Relaxed structures from a DFT study of a Si dangling bond (backed by three O) near the interface of SiO2 on the polar faces of 4H-SiC

They can include metastable forms and reference structures, such as a clean host or a free molecule. Learned potentials proposed many of the starting structures, and made any amorphous part.

A reaction's end (C91FH9O63Si120), relaxed in r2SCAN:
284
Lattice="11.0972 0 0 -0.4268 11.089 0 -0.8096 0.6209 25.9901" pbc="T T T"
C 4.059 4.636 0.5
C 4.928 1.635 0.644
C 3.17 7.626 0.622
C 7.959 1.042 0.727
C 0.975 5.304 0.726
C 6.157 6.864 0.696
C 8.275 9.027 0.696
C 10.848 0.112 0.756
C 1.884 2.383 0.753
C 10.011 3.052 0.774
C 7.031 3.89 0.768
C 9.184 6.068 0.809
C 0.182 8.29 0.797
C 5.301 9.817 0.778
C 2.315 10.561 0.753
Si 3.624 2.899 1.228
Si 2.755 5.855 1.167
Si 6.593 2.176 1.339
Si 5.737 5.13 1.286
Si 7.853 7.322 1.346
Si 4.877 8.086 1.327
Si 1.895 8.819 1.336
Si 7.032 10.322 1.262
Si 1.457 0.662 1.372
Si 0.603 3.58 1.374
Si 8.736 4.317 1.38
Si -0.225 6.586 1.431
Si 9.982 9.5 1.37
Si 4.031 11.044 1.356
Si 9.631 1.367 1.484
C 2.751 5.845 3.123
C 6.593 2.152 3.228
C 3.618 2.899 3.158
C 5.728 5.112 3.189
C 7.875 7.32 3.229
C 4.877 8.073 3.212
C 1.904 8.806 3.226
C 7.033 10.313 3.185
C 4.033 11.037 3.236
C 1.467 0.669 3.254
C 9.6 1.389 3.322
C 0.617 3.61 3.255
C 8.734 4.357 3.255
C -0.222 6.573 3.285
C 9.999 9.522 3.253
Si 5.308 3.388 3.836
Si 2.339 4.127 3.815
Si 7.437 5.595 3.848
Si 4.448 6.342 3.819
Si 1.496 7.073 3.847
Si 6.591 8.572 3.831
Si 6.17 0.43 3.854
Si 3.183 1.179 3.851
Si 0.208 1.897 3.913
Si 8.297 2.633 3.883
Si 10.444 4.845 3.885
Si 9.581 7.805 3.883
Si 3.606 9.307 3.86
Si 0.618 10.027 3.874
Si 8.725 10.752 3.891
C 6.169 0.418 5.749
C 5.312 3.382 5.739
C 2.342 4.127 5.73
C 7.441 5.597 5.742
C 4.453 6.344 5.725
C 1.493 7.075 5.744
C 6.589 8.567 5.732
C 3.183 1.174 5.755
C 0.2 1.898 5.79
C 8.296 2.633 5.766
C 10.442 4.851 5.766
C 9.584 7.809 5.767
C 3.607 9.305 5.756
C 0.621 10.031 5.77
C 8.723 10.756 5.774
Si 1.48 0.67 6.4
Si 9.578 1.397 6.383
Si 6.585 2.139 6.374
Si 3.612 2.894 6.383
Si 0.639 3.63 6.378
Si 8.727 4.362 6.37
Si 5.729 5.112 6.358
Si 2.762 5.845 6.379
Si -0.217 6.58 6.369
Si 7.864 7.329 6.36
Si 4.884 8.068 6.368
Si 1.906 8.8 6.387
Si 10.009 9.533 6.396
Si 7.014 10.279 6.392
Si 4.036 11.028 6.386
C 8.73 4.361 8.249
C 5.726 5.114 8.244
C -0.213 6.585 8.247
C 7.861 7.335 8.238
C 1.478 0.673 8.291
C 9.576 1.395 8.258
C 6.581 2.13 8.259
C 3.613 2.889 8.284
C 0.643 3.631 8.259
C 2.758 5.845 8.279
C 4.886 8.067 8.265
C 1.906 8.8 8.279
C 10.01 9.539 8.282
C 7.014 10.283 8.286
C 4.034 11.024 8.285
Si 6.992 3.861 8.84
Si 9.161 6.117 8.829
Si 7.873 0.921 8.916
Si 4.882 1.655 8.939
Si 1.909 2.404 8.925
Si 10.038 3.11 8.853
Si 4.033 4.612 8.918
Si 1.052 5.35 8.912
Si 6.163 6.834 8.89
Si 3.188 7.569 8.917
Si 0.197 8.304 8.903
Si 8.296 9.049 8.905
Si 5.308 9.787 8.922
Si 2.331 10.526 8.916
Si -0.665 11.269 8.91
C 10.05 3.099 10.716
C 6.984 3.852 10.693
C 9.161 6.123 10.68
C 7.877 0.926 10.829
C 1.906 2.413 10.834
C 4.037 4.613 10.827
C 1.05 5.347 10.824
C 6.165 6.833 10.789
C 3.191 7.572 10.825
C 0.192 8.299 10.796
C 8.295 9.049 10.802
C 5.308 9.788 10.828
C 2.325 10.528 10.807
C -0.669 11.278 10.804
C 4.879 1.654 10.87
Si 8.731 4.358 11.111
Si 1.471 0.679 11.416
Si 5.77 5.096 11.396
Si -0.259 6.565 11.405
Si 7.88 7.303 11.396
Si 1.895 8.803 11.425
Si 10.012 9.546 11.405
Si 7.019 10.283 11.446
Si 9.586 1.429 11.459
Si 6.604 2.167 11.457
Si 3.6 2.905 11.504
Si 0.603 3.625 11.462
Si 2.763 5.848 11.46
Si 4.9 8.064 11.467
Si 4.02 11.002 11.483
C 8.737 4.342 12.836
C 1.474 0.681 13.274
C 5.813 5.084 13.279
C -0.287 6.538 13.309
C 7.899 7.275 13.294
C 1.876 8.8 13.302
C 10.014 9.562 13.277
C 7.019 10.283 13.337
C 9.582 1.456 13.441
C 6.618 2.179 13.393
C 0.564 3.629 13.42
C 2.781 5.862 13.368
C 4.917 8.059 13.412
C 4.018 10.984 13.406
C 3.582 2.924 13.469
Si 7.634 5.442 13.81
Si 8.354 2.882 13.893
Si 10.194 4.797 13.863
Si 4.552 6.303 13.929
Si 1.419 7.077 13.906
Si 9.594 7.819 13.861
Si 0.616 10.049 13.897
Si 8.727 10.781 13.942
Si 6.166 0.43 13.972
Si 3.162 1.15 13.97
Si 0.224 1.877 14.003
Si 5.346 3.416 13.971
Si 6.659 8.53 13.973
Si 3.555 9.22 14.039
Si 2.247 4.198 14.051
C 8.717 4.411 15.161
H 1.258 7.15 15.353
O 9.534 7.951 15.494
O 0.671 10.216 15.545
O 6.052 0.428 15.589
O 2.957 1.033 15.603
O 5.506 3.629 15.607
O 4.79 6.173 15.562
O 6.982 8.567 15.608
O 8.73 10.523 15.577
O 0.426 1.664 15.667
O 2.003 4.48 15.671
O 3.329 8.947 15.659
Si 8.48 9.011 16.144
Si 1.531 0.551 16.232
H 8.697 4.451 16.247
Si 5.185 4.923 16.526
H 10.386 1.74 17.102
Si 2.398 5.138 17.107
O 2.435 6.755 17.103
Si 3.08 8.248 17.117
Si 6.21 0.741 17.151
O 7.433 1.782 17.321
O 3.885 4.587 17.428
O 4.869 1.443 17.748
O 6.28 5.293 17.658
O 8.742 8.957 17.713
O 4.543 8.169 17.79
O 1.223 11.511 17.834
O 6.074 10.402 17.876
O 10.001 1.523 17.963
O 2.099 9.114 18.072
O 1.497 4.584 18.331
Si 8.591 2.145 18.39
O 8.709 3.772 18.515
Si 5.567 9.065 18.647
O 8.918 6.475 18.71
Si 1.476 10.33 18.944
Si 8.379 7.991 18.952
Si 4.545 2.205 19.146
O 6.768 8.066 19.07
Si 5.86 5.032 19.237
O 2.985 2.601 19.28
O 5.483 3.477 19.392
Si 8.698 5.066 19.483
O 0.057 10.008 19.636
Si 1.877 3.705 19.656
H 4.828 5.935 19.733
O 8.139 1.461 19.785
O 4.828 9.549 19.984
O 0.516 3.005 20.193
O 7.21 5.198 20.155
O 2.491 10.677 20.179
O 4.964 1.16 20.294
O 9.05 8.579 20.283
O 9.775 4.86 20.659
Si 4.046 10.766 20.682
Si 10.092 9.694 20.813
O 2.432 4.654 20.877
Si 8.657 1.161 21.284
Si -0.522 3.597 21.303
O 9.254 10.989 21.293
O 9.521 2.466 21.73
H 6.91 4.35 21.685
O 1.05 6.703 21.744
O -0.221 9.036 22.069
O 7.352 0.884 22.212
Si 1.651 5.254 22.174
O 4.509 10.666 22.23
F 6.615 3.781 22.37
O 0.409 4.223 22.494
Si 0.201 7.647 22.752
Si 5.616 11.52 23.075
O 9.971 6.808 23.2
O 2.531 5.523 23.504
O 5.209 1.554 23.847
O 1.151 7.923 24.039
O 8.863 4.471 24.095
O 4.091 3.7 24.222
O 9.763 2.033 24.311
O 5.077 5.993 24.309
O 3.941 8.191 24.265
O 6.683 8.241 24.275
O 2.388 10.121 24.331
O 8.705 10.377 24.327
O 6.151 10.644 24.312
O -0.005 11.235 24.328
O 2.61 1.589 24.366
Si 9.604 5.888 24.472
Si 3.678 5.178 24.603
Si 4.066 2.206 24.749
Si 5.322 7.514 24.818
Si 2.446 8.566 24.763
Si 7.315 9.669 24.833
Si 1.495 11.321 24.9
Si 9.629 11.628 24.882
Si 8.793 3.128 25.031
O 7.443 2.142 25.318
O -0.078 5.68 25.283
O 8.559 6.773 25.352
H 0.994 3.014 25.648
H 6.252 4.497 25.662
H -0.647 8.863 25.692
H 4.459 10.45 25.676

A reaction's end (C91FH9O63Si120), relaxed in r2SCAN:
284
Lattice="11.0972 0 0 -0.4268 11.089 0 -0.8096 0.6209 25.9901" pbc="T T T"
C 4.057 4.636 0.501
C 4.928 1.635 0.64
C 3.164 7.626 0.623
C 7.955 1.042 0.73
C 0.966 5.303 0.721
C 6.155 6.863 0.698
C 8.272 9.028 0.696
C 2.312 10.562 0.75
C 10.846 0.113 0.755
C 1.881 2.384 0.751
C 10.008 3.053 0.777
C 7.028 3.891 0.771
C 9.177 6.067 0.813
C 0.178 8.29 0.795
C 5.298 9.816 0.776
Si 3.622 2.899 1.227
Si 2.748 5.854 1.164
Si 6.591 2.176 1.341
Si 5.734 5.13 1.289
Si 7.849 7.323 1.349
Si 4.872 8.086 1.327
Si 1.89 8.82 1.336
Si 7.028 10.322 1.263
Si 1.454 0.663 1.371
Si 0.6 3.58 1.375
Si 8.732 4.318 1.385
Si -0.23 6.586 1.429
Si 9.978 9.501 1.37
Si 4.029 11.043 1.354
Si 9.628 1.366 1.487
C 2.746 5.844 3.119
C 6.59 2.152 3.229
C 3.616 2.899 3.156
C 5.724 5.112 3.19
C 7.872 7.321 3.231
C 4.874 8.073 3.211
C 1.901 8.807 3.225
C 7.03 10.313 3.185
C 4.03 11.037 3.234
C 1.464 0.67 3.252
C 9.598 1.389 3.323
C 0.615 3.61 3.255
C 8.731 4.357 3.258
C -0.225 6.573 3.283
C 9.996 9.522 3.252
Si 3.181 1.18 3.85
Si 5.306 3.388 3.837
Si 2.337 4.127 3.815
Si 7.434 5.595 3.85
Si 4.444 6.342 3.818
Si 1.493 7.073 3.845
Si 6.587 8.573 3.831
Si 6.167 0.43 3.854
Si 0.206 1.897 3.913
Si 8.294 2.633 3.884
Si 10.441 4.845 3.886
Si 9.578 7.806 3.883
Si 3.602 9.308 3.859
Si 0.615 10.028 3.874
Si 8.722 10.752 3.892
C 6.167 0.419 5.748
C 5.31 3.382 5.739
C 2.34 4.127 5.728
C 7.439 5.598 5.742
C 4.45 6.345 5.723
C 1.49 7.075 5.742
C 6.587 8.567 5.732
C 3.181 1.175 5.754
C 0.198 1.899 5.789
C 8.294 2.633 5.766
C 10.44 4.851 5.765
C 9.582 7.809 5.766
C 3.604 9.306 5.755
C 0.618 10.032 5.769
C 8.721 10.757 5.774
Si 1.478 0.671 6.399
Si 9.576 1.397 6.383
Si 6.582 2.14 6.374
Si 3.61 2.895 6.382
Si 0.637 3.631 6.378
Si 8.725 4.363 6.37
Si 5.726 5.113 6.358
Si 2.759 5.846 6.378
Si -0.219 6.58 6.369
Si 7.862 7.33 6.36
Si 4.881 8.069 6.367
Si 1.904 8.8 6.386
Si 10.008 9.534 6.396
Si 7.012 10.28 6.392
Si 4.034 11.028 6.386
C 8.729 4.362 8.247
C 5.724 5.116 8.242
C -0.215 6.586 8.246
C 7.86 7.337 8.237
C 1.477 0.674 8.29
C 9.575 1.396 8.256
C 6.579 2.131 8.258
C 3.611 2.89 8.283
C 0.642 3.632 8.257
C 2.757 5.846 8.278
C 4.884 8.068 8.264
C 1.905 8.801 8.277
C 10.009 9.54 8.281
C 7.012 10.284 8.284
C 4.032 11.025 8.284
Si 6.991 3.863 8.838
Si 9.16 6.119 8.829
Si 7.872 0.922 8.915
Si 4.88 1.656 8.938
Si 1.908 2.406 8.924
Si 10.037 3.111 8.851
Si 4.031 4.613 8.917
Si 1.051 5.351 8.911
Si 6.162 6.836 8.889
Si 3.186 7.57 8.916
Si 0.196 8.305 8.902
Si 8.294 9.051 8.904
Si 5.307 9.789 8.921
Si 2.329 10.527 8.915
Si -0.666 11.271 8.909
C 10.049 3.1 10.714
C 6.983 3.854 10.69
C 9.16 6.125 10.678
C 7.877 0.927 10.827
C 1.905 2.414 10.832
C 4.036 4.615 10.826
C 1.05 5.348 10.822
C 6.164 6.835 10.787
C 3.191 7.573 10.824
C 0.191 8.301 10.793
C 8.294 9.05 10.8
C 5.308 9.789 10.827
C 2.325 10.529 10.805
C -0.67 11.28 10.801
C 4.878 1.656 10.868
Si 8.73 4.36 11.109
Si 1.47 0.68 11.415
Si 5.769 5.098 11.394
Si -0.259 6.566 11.403
Si 7.88 7.305 11.395
Si 1.894 8.804 11.424
Si 10.012 9.548 11.402
Si 7.018 10.285 11.446
Si 9.585 1.431 11.457
Si 6.604 2.169 11.452
Si 3.599 2.906 11.503
Si 0.602 3.627 11.461
Si 2.762 5.849 11.46
Si 4.9 8.066 11.468
Si 4.019 11.003 11.482
C 8.737 4.345 12.834
C 1.475 0.683 13.273
C 5.813 5.085 13.275
C -0.286 6.539 13.307
C 7.899 7.277 13.293
C 1.876 8.802 13.299
C 10.014 9.565 13.273
C 7.019 10.286 13.336
C 9.583 1.458 13.437
C 6.619 2.182 13.384
C 0.563 3.631 13.417
C 2.781 5.864 13.368
C 4.918 8.06 13.413
C 4.018 10.986 13.404
C 3.581 2.926 13.468
Si 7.634 5.444 13.808
Si 8.354 2.884 13.89
Si 10.193 4.799 13.862
Si 4.552 6.304 13.929
Si 1.419 7.079 13.907
Si 9.595 7.821 13.857
Si 0.616 10.05 13.895
Si 8.728 10.784 13.938
Si 6.166 0.435 13.968
Si 3.162 1.152 13.97
Si 0.224 1.879 14.002
Si 5.347 3.416 13.964
Si 6.661 8.533 13.975
Si 3.554 9.222 14.038
Si 2.244 4.201 14.052
C 8.716 4.412 15.159
H 1.259 7.154 15.354
O 9.54 7.955 15.488
O 0.67 10.218 15.542
O 6.047 0.458 15.584
O 2.959 1.034 15.603
O 5.517 3.621 15.598
O 4.792 6.165 15.56
O 6.992 8.571 15.609
O 8.735 10.531 15.572
O 0.43 1.665 15.665
O 1.984 4.489 15.669
O 3.322 8.949 15.654
Si 8.492 9.019 16.142
Si 1.534 0.55 16.232
H 8.697 4.453 16.245
Si 5.178 4.909 16.518
Si 6.23 0.756 17.146
H 10.396 1.745 17.095
Si 2.4 5.134 17.108
O 2.462 6.75 17.102
Si 3.086 8.251 17.117
O 7.442 1.811 17.312
O 3.877 4.549 17.403
O 6.272 5.281 17.65
O 8.779 8.968 17.707
O 4.89 1.434 17.777
O 4.553 8.211 17.776
O 6.13 10.41 17.837
O 1.23 11.507 17.833
O 10.008 1.524 17.955
O 2.087 9.101 18.068
O 1.499 4.592 18.339
Si 8.603 2.158 18.384
O 8.73 3.78 18.521
Si 5.605 9.083 18.619
O 8.966 6.486 18.697
Si 8.406 7.994 18.937
Si 1.483 10.324 18.943
O 6.795 8.07 19.029
Si 4.546 2.213 19.161
Si 5.922 5.01 19.231
O 2.986 2.609 19.277
O 5.487 3.485 19.414
Si 8.721 5.084 19.484
Si 1.875 3.708 19.661
F 4.79 5.974 19.739
O 0.068 10.023 19.653
O 8.145 1.457 19.772
O 4.899 9.614 19.954
O 7.237 5.238 20.126
O 0.517 2.997 20.194
O 2.517 10.661 20.166
O 4.946 1.192 20.337
O 9.057 8.586 20.278
O 9.802 4.872 20.655
Si 4.065 10.773 20.676
Si -1.003 9.697 20.818
O 2.419 4.641 20.895
H 3.604 7.528 21.208
Si 8.658 1.165 21.273
Si -0.521 3.597 21.3
O 9.247 10.989 21.302
O 9.509 2.475 21.724
O 1.014 6.681 21.756
H 3.741 7.813 21.878
O -0.228 9.035 22.079
O 7.343 0.927 22.207
Si 1.636 5.244 22.186
O 4.523 10.649 22.227
O 0.4 4.205 22.509
Si 0.183 7.64 22.759
Si 5.617 11.519 23.067
O 9.946 6.814 23.208
O 2.514 5.511 23.52
O 5.21 1.568 23.823
O 1.142 7.915 24.042
O 8.823 4.466 24.094
O 4.11 3.705 24.22
O 9.757 2.037 24.312
O 5.071 5.997 24.307
O 3.937 8.197 24.283
O 6.673 8.25 24.275
O 2.378 10.119 24.327
O 8.706 10.378 24.328
O 6.159 10.659 24.311
O -0.006 11.245 24.325
O 2.615 1.589 24.361
Si 9.578 5.884 24.47
Si 3.673 5.179 24.605
Si 4.071 2.208 24.744
Si 5.319 7.516 24.822
Si 2.434 8.565 24.765
Si 7.314 9.672 24.834
Si 1.493 11.324 24.897
Si 9.627 11.63 24.881
Si 8.79 3.127 25.04
O 7.437 2.146 25.32
O -0.104 5.67 25.28
O 8.535 6.765 25.354
H 0.99 3.016 25.646
H 6.25 4.5 25.667
H -0.651 8.864 25.69
H 4.456 10.447 25.674

A reaction's end (C91FH9O63Si120), relaxed in r2SCAN:
284
Lattice="11.0972 0 0 -0.4268 11.089 0 -0.8096 0.6209 25.9901" pbc="T T T"
C 4.06 4.63 0.505
C 4.93 1.63 0.641
C 3.167 7.621 0.622
C 7.957 1.037 0.731
C 0.969 5.297 0.721
C 6.155 6.859 0.694
C 8.273 9.024 0.695
C 10.847 0.109 0.754
C 1.884 2.379 0.752
C 10.011 3.048 0.777
C 7.03 3.886 0.771
C 9.18 6.064 0.809
C 0.18 8.286 0.795
C 5.3 9.812 0.776
C 2.315 10.557 0.75
Si 3.624 2.893 1.23
Si 2.751 5.849 1.166
Si 6.593 2.171 1.342
Si 5.737 5.127 1.291
Si 7.851 7.319 1.346
Si 4.875 8.082 1.327
Si 1.893 8.816 1.336
Si 7.03 10.318 1.264
Si 1.456 0.658 1.372
Si 0.603 3.575 1.377
Si 8.735 4.314 1.384
Si -0.228 6.582 1.429
Si 9.98 9.497 1.37
Si 4.031 11.039 1.355
Si 9.63 1.361 1.488
C 2.748 5.841 3.12
C 6.592 2.149 3.229
C 3.618 2.896 3.157
C 5.727 5.11 3.19
C 7.874 7.317 3.228
C 4.876 8.07 3.211
C 1.903 8.803 3.225
C 7.032 10.31 3.185
C 4.032 11.034 3.235
C 1.466 0.666 3.252
C 9.6 1.386 3.323
C 0.617 3.607 3.255
C 8.734 4.354 3.257
C -0.223 6.57 3.282
C 9.998 9.519 3.252
Si 5.308 3.385 3.838
Si 2.339 4.124 3.816
Si 4.447 6.339 3.819
Si 1.495 7.071 3.846
Si 6.59 8.569 3.832
Si 6.169 0.427 3.855
Si 3.183 1.176 3.851
Si 0.208 1.894 3.915
Si 8.297 2.631 3.885
Si 10.444 4.842 3.886
Si 7.437 5.593 3.85
Si 9.58 7.803 3.883
Si 3.605 9.305 3.859
Si 0.617 10.025 3.874
Si 8.724 10.749 3.892
C 6.169 0.417 5.749
C 5.312 3.381 5.739
C 2.342 4.125 5.729
C 7.441 5.596 5.742
C 4.453 6.343 5.724
C 1.492 7.074 5.742
C 6.589 8.566 5.732
C 3.183 1.173 5.755
C 0.2 1.897 5.789
C 8.296 2.632 5.766
C 10.442 4.85 5.765
C 9.584 7.807 5.766
C 3.606 9.304 5.755
C 0.621 10.03 5.769
C 8.723 10.755 5.774
Si 1.48 0.669 6.401
Si 9.578 1.396 6.384
Si 6.585 2.138 6.375
Si 3.612 2.893 6.383
Si 0.639 3.629 6.379
Si 8.727 4.361 6.371
Si 5.729 5.111 6.359
Si 2.762 5.844 6.38
Si -0.217 6.579 6.37
Si 7.864 7.328 6.361
Si 4.883 8.067 6.369
Si 1.906 8.799 6.387
Si 10.009 9.532 6.396
Si 7.014 10.278 6.393
Si 4.036 11.027 6.387
C 8.731 4.361 8.248
C 5.726 5.115 8.242
C -0.213 6.585 8.246
C 7.862 7.336 8.237
C 1.479 0.674 8.29
C 9.577 1.395 8.257
C 6.581 2.131 8.259
C 3.613 2.889 8.283
C 0.644 3.632 8.258
C 2.759 5.845 8.278
C 4.886 8.067 8.264
C 1.907 8.801 8.277
C 10.011 9.539 8.281
C 7.014 10.284 8.285
C 4.034 11.025 8.284
Si 6.993 3.862 8.839
Si 9.162 6.118 8.829
Si 7.874 0.922 8.917
Si 4.882 1.656 8.94
Si 1.91 2.405 8.926
Si 10.039 3.111 8.853
Si 4.034 4.613 8.919
Si 1.053 5.351 8.912
Si 6.164 6.835 8.89
Si 3.188 7.57 8.918
Si 0.198 8.305 8.903
Si 8.296 9.05 8.905
Si 5.309 9.788 8.922
Si 2.331 10.527 8.916
Si -0.664 11.27 8.91
C 10.051 3.101 10.715
C 6.985 3.855 10.691
C 9.162 6.125 10.679
C 7.878 0.928 10.828
C 1.908 2.416 10.832
C 4.038 4.615 10.827
C 1.052 5.349 10.823
C 6.167 6.835 10.787
C 3.193 7.574 10.825
C 0.193 8.301 10.794
C 8.296 9.051 10.801
C 5.309 9.79 10.827
C 2.326 10.53 10.805
C -0.668 11.28 10.802
C 4.88 1.657 10.869
Si 8.732 4.361 11.11
Si 1.472 0.682 11.415
Si 5.771 5.099 11.396
Si -0.257 6.567 11.405
Si 7.882 7.305 11.395
Si 1.896 8.806 11.426
Si 10.014 9.549 11.403
Si 7.02 10.286 11.447
Si 9.587 1.432 11.458
Si 6.606 2.171 11.455
Si 3.601 2.908 11.506
Si 0.604 3.628 11.463
Si 2.764 5.85 11.462
Si 4.902 8.066 11.468
Si 4.021 11.004 11.483
C 8.739 4.346 12.835
C 1.477 0.685 13.273
C 5.815 5.087 13.278
C -0.284 6.541 13.307
C 7.901 7.278 13.292
C 1.878 8.804 13.301
C 10.016 9.567 13.273
C 7.02 10.288 13.337
C 9.584 1.46 13.437
C 6.62 2.185 13.387
C 0.566 3.634 13.419
C 2.783 5.866 13.37
C 4.921 8.061 13.409
C 4.019 10.987 13.403
C 3.583 2.928 13.47
Si 7.636 5.446 13.809
Si 8.355 2.886 13.892
Si 10.195 4.801 13.863
Si 4.555 6.307 13.933
Si 1.421 7.081 13.909
Si 9.597 7.823 13.857
Si 0.618 10.054 13.896
Si 8.729 10.786 13.94
Si 6.166 0.438 13.969
Si 3.164 1.154 13.971
Si 0.225 1.882 14.001
Si 5.348 3.419 13.972
Si 6.663 8.533 13.973
Si 3.559 9.222 14.038
Si 2.247 4.204 14.057
C 8.718 4.414 15.16
H 1.26 7.156 15.356
O 9.541 7.956 15.488
O 0.67 10.227 15.542
O 6.036 0.466 15.583
O 2.959 1.038 15.604
O 5.51 3.629 15.605
O 4.796 6.172 15.563
O 6.992 8.569 15.606
O 8.734 10.531 15.573
O 0.428 1.673 15.662
O 1.994 4.491 15.676
O 3.342 8.942 15.651
Si 8.49 9.019 16.142
Si 1.53 0.56 16.233
H 8.697 4.455 16.246
Si 5.19 4.922 16.53
Si 6.232 0.749 17.147
H 10.396 1.744 17.104
Si 2.406 5.147 17.113
O 2.454 6.762 17.106
Si 3.084 8.262 17.121
O 7.442 1.807 17.306
O 3.885 4.576 17.42
O 6.284 5.294 17.655
O 8.777 8.963 17.707
O 1.636 0.449 17.835
O 4.896 1.413 17.801
O 4.54 8.22 17.805
O 6.146 10.396 17.814
O 10.004 1.517 17.96
O 2.065 9.145 18.01
O 1.506 4.602 18.347
Si 8.598 2.151 18.384
O 8.732 3.77 18.529
Si 5.611 9.091 18.625
O 8.968 6.479 18.696
Si 8.404 7.985 18.934
Si 1.491 10.343 18.929
O 6.793 8.062 19.031
Si 4.565 2.221 19.174
O 3 2.616 19.279
Si 5.887 5.054 19.252
O 5.504 3.493 19.4
Si 8.707 5.079 19.485
Si 1.882 3.703 19.658
H 4.834 5.944 19.727
O 0.085 10.022 19.657
O 8.139 1.437 19.768
O 4.957 9.66 19.966
O 7.235 5.242 20.136
O 2.536 10.694 20.132
O 0.525 2.995 20.197
O 9.064 8.581 20.271
O 4.951 1.218 20.372
F 2.932 7.766 20.399
O 9.805 4.871 20.65
Si 4.073 10.786 20.676
H 2.183 7.375 20.818
Si -0.997 9.695 20.807
O 2.422 4.638 20.905
Si 8.654 1.152 21.268
Si -0.53 3.59 21.289
O 9.254 10.982 21.304
O 9.504 2.467 21.714
O 1.039 6.672 21.765
O -0.219 9.017 22.065
O 7.345 0.911 22.209
Si 1.638 5.202 22.208
O 4.505 10.652 22.237
O 0.386 4.194 22.512
Si 0.178 7.638 22.772
Si 5.613 11.511 23.066
O 9.958 6.787 23.199
O 2.508 5.499 23.533
O 5.22 1.567 23.83
O 1.143 7.906 24.044
O 8.824 4.456 24.094
O 4.105 3.697 24.219
O 9.761 2.03 24.309
O 5.072 5.987 24.307
O 3.933 8.179 24.265
O 6.675 8.242 24.274
O 2.377 10.111 24.327
O 8.706 10.371 24.327
O 6.156 10.65 24.311
O -0.005 11.236 24.325
O 2.619 1.581 24.361
Si 9.581 5.87 24.473
Si 3.678 5.17 24.616
Si 4.074 2.2 24.746
Si 5.318 7.51 24.815
Si 2.441 8.559 24.765
Si 7.313 9.667 24.832
Si 1.495 11.317 24.898
Si 9.628 11.624 24.88
Si 8.793 3.118 25.041
O 7.442 2.137 25.322
O -0.099 5.663 25.28
O 8.543 6.762 25.349
H 0.993 3.011 25.647
H 6.253 4.495 25.667
H -0.65 8.862 25.69
H 4.459 10.444 25.673
